Relaxed structures from a DFT study of these cases:
- the reaction [C2H3O2]* + Mo(PhEt)2 → [C2H3O2]Mo(PhEt)* + PhEt (Mo(PhEt)2 = bis(ethylbenzene)molybdenum) at a full inhibitor layer of acetic acid (bound by AcOH + OH* → C2H3O2* + H2O; 3.4 per nm²), less one molecule per cell, on amorphous SiO2 with 4.1 OH per nm²
- the reaction [C2H3O2]* + Mo(PhEt)2 → [C2H3O2]Mo(PhEt)* + PhEt (Mo(PhEt)2 = bis(ethylbenzene)molybdenum) at a full inhibitor layer of acetic acid (bound by AcOH + OH* → C2H3O2* + H2O; 3.4 per nm²) on amorphous SiO2 with 4.1 OH per nm²
- the reaction O-H* + Mo(PhEt)2 → O-Mo(PhEt)(PhEt·H)* (Mo(PhEt)2 = bis(ethylbenzene)molybdenum) at a full inhibitor layer of acetic acid (bound by AcOH + OH* → C2H3O2* + H2O; 3.4 per nm²), less one molecule per cell, on amorphous SiO2 with 4.1 OH per nm²
- bis(ethylbenzene)molybdenum adsorbed on a full inhibitor layer of acetic acid (bound by AcOH + OH* → C2H3O2* + H2O; 3.4 per nm²) on amorphous SiO2 with 4.1 OH per nm²
- the reaction O-H* + Mo(PhEt)2 → O-Mo(PhEt)(PhEt·H)* (Mo(PhEt)2 = bis(ethylbenzene)molybdenum) at a full inhibitor layer of acetic acid (bound by AcOH + OH* → C2H3O2* + H2O; 3.4 per nm²) on amorphous SiO2 with 4.1 OH per nm²
- bis(ethylbenzene)molybdenum adsorbed on a full inhibitor layer of acetic acid (bound by AcOH + OH* → C2H3O2* + H2O; 3.4 per nm²), less one molecule per cell, on amorphous SiO2 with 4.1 OH per nm²

They can include metastable forms and reference structures, such as a clean host or a free molecule. Learned potentials proposed many of the starting structures, and made any amorphous part.

A slab (C8H20O64Si29), relaxed in r2SCAN+rVV10 with the first 34 atoms held:
121
Lattice="12.0481 0 0 -0.1842 12.0409 0 0 0 27.5" pbc="T T F"
H 6.495 8.504 6
H 1.397 2.37 6.221
H 5.891 4.253 6.189
H 11.44 11.547 6.235
O 0.269 11.591 6.618
O 0.771 2.226 6.933
O 8.161 3.645 7.092
H 10.633 4.226 7.212
Si 6.606 3.958 7.436
Si 6.571 8.685 7.449
Si 0.771 0.764 7.654
O 7.192 10.182 7.743
H 2.94 4.14 7.884
Si 9.444 3.98 8.027
O 5.941 2.668 8.148
O 7.549 7.546 8.092
O 5.076 8.57 8.086
O 2.237 0.405 8.21
O 6.488 5.182 8.481
O 9.145 0.083 8.704
O 11.695 0.874 8.784
O 9.067 5.368 8.81
O 3.884 10.753 8.875
O 9.703 2.679 8.951
Si 7.654 6.183 8.968
Si 7.948 10.878 9
Si 3.326 0.06 9.347
Si 10.2 1.178 9.301
Si 4.285 9.267 9.312
O 8.806 9.659 9.647
O 2.968 8.441 9.835
O 6.863 11.426 10.101
O 5.329 9.28 10.562
O 2.308 11.819 10.685
Si 3.003 4.297 9.327
O 3.009 5.892 9.465
O 4.471 1.164 9.662
Si 5.352 2.522 9.656
O 4.37 3.747 9.988
O 1.792 3.581 10.134
O 7.316 6.459 10.519
Si 2.847 7.022 10.577
O 6.538 2.661 10.761
O 10.34 1.102 10.906
Si 9.196 9.494 11.22
O 1.408 6.773 11.286
O 10.677 10.027 11.504
O 11.743 3.278 11.573
O 4.131 7.037 11.586
Si 1.314 3.31 11.662
O 9.013 7.98 11.741
Si 7.097 11.498 11.712
O 9.047 3.184 11.759
Si 10.458 2.368 11.925
Si 4.975 8.401 11.924
Si 7.598 2.477 11.965
Si 7.679 7.087 11.954
Si 2.006 0.286 12.135
O 7.9 0.896 12.056
O 8.18 10.384 12.093
O 1.972 1.919 12.212
O 0.322 11.816 12.358
O 6.41 7.944 12.518
O 1.757 4.568 12.616
O 5.859 11.296 12.739
Si 1.22 6.103 12.763
Si 11.408 10.62 12.817
O 4.003 9.251 12.891
O 8.006 5.93 13.023
O 2.745 11.606 13.256
O 10.727 1.827 13.414
O 7.049 2.883 13.444
O 11.757 6.06 13.38
O 0.201 9.359 13.381
O 1.953 7.234 13.686
O 10.373 11.272 13.897
H 5.209 5.342 14.02
Si 3.361 10.279 13.97
Si 1.143 8.482 14.362
Si 5.884 11.396 14.384
Si 10.232 0.721 14.481
Si 8.556 5.679 14.515
O 9.2 4.197 14.592
O 8.666 1.056 14.745
O 6.102 0.901 14.815
Si 7.325 1.945 14.751
H 4.099 6.404 14.936
Si 11.311 6.477 14.895
O 9.724 6.752 14.907
O 2.268 9.505 14.895
O 7.186 10.519 14.873
C 4.992 5.788 14.994
O 4.529 10.764 14.956
H 9.691 3.965 15.392
C 6.166 6.587 15.445
O 0.107 7.771 15.408
H 9.056 9.078 15.522
O 1.664 5.034 15.556
O 7.313 5.813 15.559
H 4.828 4.956 15.683
O 6.181 7.748 15.728
O 10.991 0.865 15.903
O 11.519 5.219 15.969
O 7.169 2.83 16.136
C 0.696 4.66 16.17
C 7.607 10.529 16.168
C 8.789 9.648 16.404
H 10.505 1.438 16.514
H 0.472 2.621 16.624
H 9.63 10.272 16.714
O 7.074 11.217 17.002
O 9.212 2.851 17.081
C 8.014 3.051 17.148
C 0.677 3.55 17.163
H 8.554 8.973 17.226
H 1.657 3.461 17.625
H 11.942 3.689 17.905
H 6.904 4.582 18.076
C 7.32 3.609 18.344
H 6.487 2.962 18.619
H 8.016 3.715 19.169

A slab (C8H20O64Si29), relaxed in r2SCAN+rVV10 with the first 34 atoms held:
121
Lattice="12.0481 0 0 -0.1842 12.0409 0 0 0 27.5" pbc="T T F"
H 6.495 8.504 6
H 1.397 2.37 6.221
H 5.891 4.253 6.189
H 11.44 11.547 6.235
O 0.269 11.591 6.618
O 0.771 2.226 6.933
O 8.161 3.645 7.092
H 10.633 4.226 7.212
Si 6.606 3.958 7.436
Si 6.571 8.685 7.449
Si 0.771 0.764 7.654
O 7.192 10.182 7.743
H 2.94 4.14 7.884
Si 9.444 3.98 8.027
O 5.941 2.668 8.148
O 7.549 7.546 8.092
O 5.076 8.57 8.086
O 2.237 0.405 8.21
O 6.488 5.182 8.481
O 9.145 0.083 8.704
O 11.695 0.874 8.784
O 9.067 5.368 8.81
O 3.884 10.753 8.875
O 9.703 2.679 8.951
Si 7.654 6.183 8.968
Si 7.948 10.878 9
Si 3.326 0.06 9.347
Si 10.2 1.178 9.301
Si 4.285 9.267 9.312
O 8.806 9.659 9.647
O 2.968 8.441 9.835
O 6.863 11.426 10.101
O 5.329 9.28 10.562
O 2.308 11.819 10.685
Si 2.998 4.298 9.328
O 2.991 5.891 9.478
O 4.47 1.165 9.662
Si 5.35 2.524 9.655
O 4.368 3.75 9.986
O 1.789 3.569 10.127
O 7.314 6.463 10.518
Si 2.84 7.027 10.587
O 6.537 2.665 10.759
O 10.336 1.1 10.906
Si 9.204 9.493 11.217
O 1.405 6.793 11.309
O 10.688 10.023 11.492
O 11.741 3.278 11.565
O 4.132 7.04 11.588
Si 1.312 3.31 11.657
O 9.016 7.98 11.737
Si 7.103 11.492 11.712
O 9.048 3.183 11.755
Si 10.459 2.368 11.922
Si 4.975 8.404 11.926
Si 7.598 2.48 11.961
Si 7.68 7.09 11.952
Si 2.009 0.289 12.135
O 7.888 0.897 12.06
O 8.197 10.39 12.093
O 1.973 1.921 12.209
O 0.325 11.818 12.356
O 6.413 7.949 12.52
O 1.755 4.572 12.601
O 5.877 11.264 12.748
Si 1.215 6.102 12.779
Si 11.417 10.615 12.806
O 4.001 9.254 12.892
O 8.004 5.929 13.018
O 2.751 11.611 13.254
O 10.734 1.823 13.407
O 7.053 2.888 13.442
O 11.752 6.062 13.396
O 0.217 9.355 13.362
O 1.955 7.22 13.713
H 5.38 5.292 13.809
O 10.375 11.262 13.885
Si 3.36 10.282 13.97
Si 1.145 8.484 14.363
Si 5.889 11.386 14.388
Si 10.249 0.715 14.475
Si 8.549 5.693 14.517
O 9.207 4.222 14.598
O 8.684 1.06 14.744
Si 7.333 1.936 14.735
O 6.106 0.899 14.789
C 5.056 5.591 14.808
H 4.094 6.095 14.757
Si 11.292 6.498 14.903
O 9.707 6.784 14.893
O 2.265 9.514 14.895
O 7.165 10.51 14.94
O 4.527 10.767 14.959
H 4.968 4.673 15.394
C 6.082 6.48 15.426
O 0.092 7.797 15.404
H 9.507 3.891 15.463
O 1.595 4.91 15.495
O 7.317 5.869 15.568
H 9.422 9.567 15.713
O 5.912 7.594 15.826
O 11.039 0.83 15.88
O 11.5 5.288 16.026
O 7.189 2.8 16.137
C 0.647 4.674 16.204
C 7.628 10.588 16.222
H 10.634 1.448 16.5
H 8.179 8.576 16.46
C 8.663 9.555 16.496
O 9.246 2.927 17.023
O 7.218 11.414 16.999
H 1.362 2.932 17.184
C 8.036 2.895 17.166
C 0.648 3.731 17.362
H 9.109 9.723 17.471
H 11.7 3.343 17.558
H 0.968 4.291 18.245
H 6.527 3.69 18.428
C 7.34 2.966 18.479
H 6.892 1.987 18.67
H 8.039 3.217 19.269

A slab (C16H30MoO64Si29), relaxed in r2SCAN+rVV10 with the first 34 atoms held:
140
Lattice="12.0481 0 0 -0.1842 12.0409 0 0 0 30" pbc="T T F"
H 6.495 8.504 6
H 1.397 2.37 6.221
H 5.891 4.253 6.189
H 11.44 11.547 6.236
O 0.269 11.591 6.618
O 0.771 2.226 6.933
O 8.161 3.645 7.092
H 10.633 4.226 7.212
Si 6.606 3.958 7.436
Si 6.571 8.685 7.449
Si 0.771 0.764 7.654
O 7.192 10.182 7.744
H 2.94 4.14 7.884
Si 9.444 3.98 8.027
O 5.941 2.668 8.148
O 7.549 7.546 8.092
O 5.076 8.57 8.086
O 2.237 0.405 8.21
O 6.488 5.182 8.481
O 9.145 0.083 8.704
O 11.695 0.874 8.784
O 9.067 5.368 8.81
O 3.884 10.753 8.875
O 9.703 2.679 8.951
Si 7.654 6.183 8.968
Si 7.948 10.878 9.001
Si 3.326 0.06 9.346
Si 10.2 1.178 9.301
Si 4.285 9.267 9.312
O 8.806 9.659 9.647
O 2.968 8.441 9.835
O 6.863 11.426 10.101
O 5.329 9.28 10.562
O 2.308 11.819 10.685
Si 3.003 4.298 9.326
O 3 5.892 9.474
O 4.471 1.166 9.666
Si 5.352 2.525 9.652
O 4.37 3.75 9.988
O 1.796 3.568 10.125
O 7.316 6.462 10.518
Si 2.845 7.025 10.584
O 6.559 2.68 10.725
O 10.348 1.113 10.908
Si 9.202 9.492 11.216
O 1.409 6.785 11.301
O 10.689 10.018 11.494
O 11.748 3.299 11.557
O 4.133 7.041 11.589
Si 1.32 3.313 11.656
O 9.015 7.981 11.74
Si 7.108 11.502 11.713
O 9.056 3.189 11.788
Si 10.474 2.383 11.925
Si 7.594 2.491 11.947
Si 4.98 8.402 11.927
O 7.895 0.911 12.019
Si 7.682 7.083 11.953
Si 2.013 0.285 12.138
O 8.199 10.395 12.094
O 1.964 1.917 12.21
O 0.335 11.8 12.376
O 6.418 7.947 12.519
O 1.776 4.571 12.6
Si 1.228 6.099 12.774
Si 11.402 10.614 12.815
O 5.902 11.286 12.777
O 4.013 9.261 12.892
O 8.013 5.921 13.015
O 2.764 11.616 13.257
O 10.795 1.84 13.41
O 6.972 2.907 13.39
O 11.769 6.044 13.396
O 0.171 9.356 13.417
O 1.96 7.23 13.7
H 5.455 5.223 13.811
O 10.338 11.288 13.864
Si 3.375 10.284 13.974
Si 10.19 0.75 14.432
Si 1.145 8.477 14.374
Si 5.905 11.412 14.418
Si 8.521 5.736 14.535
O 8.649 1.169 14.612
Si 7.278 2.024 14.727
O 9.112 4.233 14.677
H 4.09 5.982 14.686
O 6.108 0.912 14.845
C 5.085 5.556 14.783
Si 11.313 6.466 14.908
O 9.734 6.77 14.882
O 2.263 9.522 14.887
O 7.156 10.54 15.008
O 4.54 10.772 14.965
H 9.297 9.167 15.292
H 5.055 4.671 15.423
C 6.019 6.555 15.377
O 0.121 7.756 15.422
H 9.528 4.009 15.518
O 1.586 4.875 15.528
O 7.306 6.08 15.555
O 5.739 7.66 15.741
O 10.85 0.87 15.921
O 11.477 5.233 16.008
O 7.111 2.947 16.064
C 7.978 10.613 16.076
H 11.562 0.275 16.179
C 0.626 4.613 16.211
C 8.799 9.394 16.234
H 8.133 8.551 16.443
O 8.013 11.612 16.791
H 9.526 9.529 17.03
H 11.794 2.939 17.208
O 8.768 2.088 17.308
C 7.574 2.419 17.251
C 0.573 3.644 17.338
H 1.518 3.115 17.419
H 5.811 1.567 18.092
Mo 9.748 0.446 18.158
C 6.571 2.318 18.332
H 0.372 4.189 18.262
H 11.482 10.123 18.314
H 0.667 0.37 18.438
H 6.049 3.273 18.45
C 10.984 10.926 18.848
C 11.771 0.179 18.941
H 6.529 11.23 19.002
H 7.067 2.034 19.259
H 9.211 9.767 19.301
C 9.713 10.716 19.451
C 11.149 1.22 19.689
H 11.605 2.201 19.75
H 7.033 9.728 19.772
C 6.689 10.745 19.967
C 9.032 11.76 20.158
C 9.865 0.988 20.263
H 5.729 10.669 20.481
H 9.344 1.805 20.752
C 7.691 11.533 20.805
H 7.448 0.47 21.053
H 7.839 11.021 21.765

A slab (C24H40MoO64Si29), relaxed in r2SCAN+rVV10 with the first 34 atoms held:
158
Lattice="12.0481 0 0 -0.1842 12.0409 0 0 0 30" pbc="T T F"
H 6.495 8.504 6
H 1.397 2.37 6.221
H 5.891 4.253 6.189
H 11.44 11.547 6.236
O 0.269 11.591 6.618
O 0.771 2.226 6.933
O 8.161 3.645 7.092
H 10.633 4.226 7.212
Si 6.606 3.958 7.436
Si 6.571 8.685 7.449
Si 0.771 0.764 7.654
O 7.192 10.182 7.744
H 2.94 4.14 7.884
Si 9.444 3.98 8.027
O 5.941 2.668 8.148
O 7.549 7.546 8.092
O 5.076 8.57 8.086
O 2.237 0.405 8.21
O 6.488 5.182 8.481
O 9.145 0.083 8.704
O 11.695 0.874 8.784
O 9.067 5.368 8.81
O 3.884 10.753 8.875
O 9.703 2.679 8.951
Si 7.654 6.183 8.968
Si 7.948 10.878 9.001
Si 3.326 0.06 9.346
Si 10.2 1.178 9.301
Si 4.285 9.267 9.312
O 8.806 9.659 9.647
O 2.968 8.441 9.835
O 6.863 11.426 10.101
O 5.329 9.28 10.562
O 2.308 11.819 10.685
Si 3.001 4.301 9.328
O 3.012 5.897 9.463
O 4.473 1.163 9.664
Si 5.354 2.523 9.659
O 4.366 3.745 9.987
O 1.787 3.598 10.144
O 7.315 6.461 10.519
Si 2.851 7.022 10.579
O 6.538 2.669 10.768
O 10.341 1.101 10.906
Si 9.2 9.488 11.216
O 1.417 6.768 11.299
O 10.689 10.012 11.48
O 11.742 3.276 11.587
O 4.136 7.039 11.584
Si 1.312 3.318 11.671
O 9.012 7.978 11.74
Si 7.109 11.5 11.709
O 9.054 3.183 11.767
Si 10.46 2.36 11.934
Si 4.983 8.397 11.924
Si 7.6 2.485 11.972
Si 7.681 7.078 11.958
Si 1.999 0.295 12.127
O 7.898 0.901 12.05
O 8.194 10.391 12.094
O 1.97 1.923 12.208
O 0.319 11.816 12.35
O 6.418 7.948 12.523
O 1.756 4.564 12.639
O 5.875 11.287 12.742
Si 1.234 6.104 12.779
Si 11.42 10.602 12.793
O 4.013 9.26 12.889
O 8.034 5.917 13.014
O 2.747 11.622 13.246
O 0.235 9.35 13.342
O 10.729 1.8 13.416
O 11.777 6.063 13.409
O 7.07 2.881 13.46
O 1.974 7.229 13.701
Si 3.355 10.293 13.949
O 10.371 11.23 13.873
Si 1.158 8.483 14.351
Si 5.875 11.416 14.376
Si 10.241 0.679 14.472
Si 8.572 5.713 14.515
O 8.67 1.007 14.726
O 9.177 4.224 14.658
O 6.101 0.914 14.807
Si 7.35 1.936 14.757
Si 11.315 6.501 14.915
O 9.731 6.801 14.882
O 2.27 9.523 14.885
O 7.12 10.495 14.945
O 4.516 10.784 14.948
O 0.109 7.809 15.403
H 9.55 3.993 15.524
O 7.245 6.021 15.463
O 1.685 5.147 15.784
O 11.025 0.762 15.882
O 11.505 5.261 16
H 9.409 9.562 16.038
O 7.257 2.769 16.176
H 8.047 8.471 16.157
C 7.541 10.532 16.236
C 0.673 4.719 16.282
H 10.592 1.35 16.519
C 8.455 9.401 16.549
H 0.416 2.66 16.594
H 3.913 9.278 16.724
C 7.297 5.817 16.801
H 5.202 5.514 16.964
O 7.2 11.401 17.002
O 9.315 2.647 17.068
C 8.112 2.679 17.22
C 0.58 3.553 17.205
H 11.812 9.802 17.212
O 8.32 5.47 17.347
H 5.731 7.132 17.35
H 2.433 7.375 17.394
C 5.992 6.077 17.462
H 8.619 9.339 17.62
H 1.347 11.489 17.567
H 1.52 3.428 17.737
C 3.957 8.89 17.731
H 10.478 7.798 17.776
H 11.787 3.648 17.888
C 3.107 7.822 18.12
H 0.099 7.568 18.306
C 11.534 9.632 18.256
H 10.621 10.219 18.423
H 5.49 10.288 18.372
C 7.414 2.609 18.53
H 6.562 3.287 18.546
H 6.04 5.837 18.52
C 11.241 8.153 18.47
H 7.028 1.59 18.632
H 3.409 4.676 18.636
C 1.432 11.209 18.612
C 4.856 9.461 18.666
H 3.258 0.533 19.013
C 0.566 10.211 19.131
H 1.416 6.074 19.232
H 8.105 2.826 19.338
C 3.139 7.317 19.447
C 2.409 11.827 19.432
H 10.881 7.945 19.479
Mo 2.754 9.588 19.518
C 3.117 4.82 19.679
C 2.323 6.119 19.842
H 2.531 3.954 19.994
C 4.883 8.977 19.997
H 4.029 4.846 20.281
C 4.027 7.912 20.382
C 0.705 9.838 20.495
H 5.549 9.427 20.724
C 2.522 11.459 20.796
H 2 6.226 20.882
H 0.066 9.07 20.912
C 1.67 10.462 21.325
H 4.046 7.546 21.404
H 3.275 11.921 21.424
H 1.765 10.162 22.362

A slab (C8H20O64Si29), relaxed in r2SCAN+rVV10 with the first 34 atoms held:
121
Lattice="12.0481 0 0 -0.1842 12.0409 0 0 0 27.5" pbc="T T F"
H 6.495 8.504 6
H 1.397 2.37 6.221
H 5.891 4.253 6.189
H 11.44 11.547 6.235
O 0.269 11.591 6.618
O 0.771 2.226 6.933
O 8.161 3.645 7.092
H 10.633 4.226 7.212
Si 6.606 3.958 7.436
Si 6.571 8.685 7.449
Si 0.771 0.764 7.654
O 7.192 10.182 7.743
H 2.94 4.14 7.884
Si 9.444 3.98 8.027
O 5.941 2.668 8.148
O 7.549 7.546 8.092
O 5.076 8.57 8.086
O 2.237 0.405 8.21
O 6.488 5.182 8.481
O 9.145 0.083 8.704
O 11.695 0.874 8.784
O 9.067 5.368 8.81
O 3.884 10.753 8.875
O 9.703 2.679 8.951
Si 7.654 6.183 8.968
Si 7.948 10.878 9
Si 3.326 0.06 9.347
Si 10.2 1.178 9.301
Si 4.285 9.267 9.312
O 8.806 9.659 9.647
O 2.968 8.441 9.835
O 6.863 11.426 10.101
O 5.329 9.28 10.562
O 2.308 11.819 10.685
Si 2.999 4.3 9.327
O 3.002 5.895 9.465
O 4.471 1.165 9.664
Si 5.351 2.525 9.657
O 4.367 3.749 9.985
O 1.79 3.586 10.138
O 7.312 6.467 10.515
Si 2.847 7.023 10.58
O 6.536 2.668 10.764
O 10.334 1.101 10.907
Si 9.208 9.494 11.214
O 1.411 6.776 11.299
O 10.694 10.024 11.486
O 11.739 3.274 11.57
O 4.136 7.035 11.581
Si 1.31 3.314 11.665
O 9.018 7.983 11.733
Si 7.108 11.494 11.711
O 9.044 3.184 11.771
Si 10.454 2.367 11.927
Si 7.686 7.085 11.95
Si 4.982 8.394 11.922
Si 7.59 2.482 11.972
Si 2.013 0.292 12.135
O 7.886 0.9 12.055
O 8.204 10.394 12.093
O 1.974 1.923 12.212
O 0.331 11.818 12.364
O 6.421 7.947 12.52
O 1.742 4.568 12.626
Si 1.218 6.107 12.777
Si 11.418 10.616 12.803
O 5.887 11.259 12.755
O 4.007 9.248 12.889
O 8.054 5.917 12.992
O 2.763 11.614 13.252
O 10.726 1.825 13.415
O 11.754 6.073 13.396
O 0.211 9.358 13.369
O 7.044 2.878 13.455
O 1.956 7.234 13.698
O 10.37 11.262 13.875
Si 3.362 10.278 13.96
Si 1.146 8.484 14.362
Si 5.891 11.384 14.391
Si 10.234 0.71 14.472
Si 8.54 5.737 14.512
O 8.663 1.034 14.729
O 9.104 4.24 14.698
O 6.099 0.889 14.806
Si 7.325 1.935 14.753
Si 11.3 6.499 14.908
O 9.715 6.8 14.901
O 2.268 9.515 14.891
O 7.162 10.497 14.96
O 4.536 10.74 14.958
O 7.179 6.118 15.383
O 0.101 7.795 15.412
H 9.456 3.989 15.568
O 1.646 5.053 15.602
H 9.589 9.883 15.84
O 11.004 0.812 15.889
O 11.497 5.251 15.987
O 7.206 2.766 16.173
C 0.664 4.682 16.196
H 8.441 8.628 16.223
C 7.638 10.601 16.232
H 10.557 1.405 16.512
C 8.746 9.639 16.49
H 0.456 2.636 16.618
H 4.965 5.702 16.716
C 7.074 5.941 16.716
H 5.502 7.348 16.962
O 7.196 11.401 17.02
O 9.265 2.73 17.067
C 8.06 2.719 17.216
C 0.621 3.561 17.178
C 5.718 6.31 17.221
O 7.993 5.527 17.382
H 9.051 9.69 17.531
H 1.581 3.479 17.68
H 11.851 3.679 17.886
H 5.665 6.173 18.297
C 7.366 2.633 18.527
H 6.501 3.292 18.541
H 7.008 1.605 18.634
H 8.054 2.873 19.332

A slab (C8H20O64Si29), relaxed in r2SCAN+rVV10 with the first 34 atoms held:
121
Lattice="12.0481 0 0 -0.1842 12.0409 0 0 0 27.5" pbc="T T F"
H 6.495 8.504 6
H 1.397 2.37 6.221
H 5.891 4.253 6.189
H 11.44 11.547 6.235
O 0.269 11.591 6.618
O 0.771 2.226 6.933
O 8.161 3.645 7.092
H 10.633 4.226 7.212
Si 6.606 3.958 7.436
Si 6.571 8.685 7.449
Si 0.771 0.764 7.654
O 7.192 10.182 7.743
H 2.94 4.14 7.884
Si 9.444 3.98 8.027
O 5.941 2.668 8.148
O 7.549 7.546 8.092
O 5.076 8.57 8.086
O 2.237 0.405 8.21
O 6.488 5.182 8.481
O 9.145 0.083 8.704
O 11.695 0.874 8.784
O 9.067 5.368 8.81
O 3.884 10.753 8.875
O 9.703 2.679 8.951
Si 7.654 6.183 8.968
Si 7.948 10.878 9
Si 3.326 0.06 9.347
Si 10.2 1.178 9.301
Si 4.285 9.267 9.312
O 8.806 9.659 9.647
O 2.968 8.441 9.835
O 6.863 11.426 10.101
O 5.329 9.28 10.562
O 2.308 11.819 10.685
Si 2.997 4.298 9.327
O 2.993 5.892 9.475
O 4.471 1.165 9.663
Si 5.35 2.524 9.656
O 4.367 3.75 9.985
O 1.788 3.572 10.127
O 7.313 6.461 10.522
Si 2.841 7.025 10.586
O 6.535 2.663 10.762
O 10.338 1.1 10.905
Si 9.204 9.484 11.216
O 1.411 6.789 11.314
O 10.69 10.009 11.488
O 11.74 3.28 11.567
O 4.135 7.04 11.585
Si 1.312 3.312 11.658
O 9.008 7.973 11.743
Si 7.108 11.489 11.711
O 9.047 3.181 11.755
Si 10.459 2.367 11.923
Si 4.971 8.406 11.92
Si 7.599 2.474 11.961
Si 7.669 7.086 11.962
Si 2.008 0.292 12.133
O 7.894 0.892 12.054
O 8.2 10.386 12.093
O 1.971 1.922 12.208
O 0.326 11.814 12.349
O 6.408 7.964 12.522
O 1.761 4.569 12.603
Si 1.226 6.1 12.787
Si 11.425 10.605 12.798
O 5.885 11.259 12.753
O 3.997 9.255 12.889
O 7.967 5.936 13.046
O 0.237 9.352 13.345
O 2.755 11.62 13.255
O 10.735 1.815 13.405
O 7.055 2.868 13.446
O 11.76 6.067 13.396
O 1.969 7.219 13.718
O 10.383 11.248 13.879
Si 3.357 10.287 13.965
H 5.583 4.832 14.075
H 5.18 6.519 14.327
Si 1.155 8.482 14.358
Si 5.895 11.377 14.392
Si 10.259 0.701 14.47
Si 8.557 5.707 14.53
O 9.218 4.236 14.57
O 8.689 1.032 14.733
Si 7.345 1.92 14.743
O 6.116 0.883 14.806
C 5.212 5.543 14.815
Si 11.294 6.508 14.899
O 9.713 6.809 14.87
O 2.27 9.516 14.895
O 7.156 10.479 14.955
O 4.533 10.749 14.957
H 4.215 5.264 15.145
H 9.497 3.884 15.435
O 0.096 7.807 15.399
O 1.58 4.92 15.483
O 7.44 5.935 15.695
H 9.449 9.573 15.717
O 11.05 0.811 15.873
O 11.494 5.312 16.034
C 6.136 5.614 15.986
O 7.231 2.799 16.129
C 0.648 4.711 16.221
C 7.651 10.584 16.225
H 10.663 1.442 16.491
H 8.228 8.559 16.457
C 8.687 9.549 16.497
O 9.297 2.928 16.984
O 7.267 11.428 16.993
O 5.824 5.461 17.132
C 8.093 2.863 17.16
H 1.486 3.114 17.34
C 0.669 3.825 17.419
H 9.13 9.715 17.474
H 11.76 3.327 17.553
H 0.831 4.455 18.298
C 7.416 2.871 18.478
H 6.67 3.667 18.479
H 6.889 1.922 18.594
H 8.138 3.008 19.276
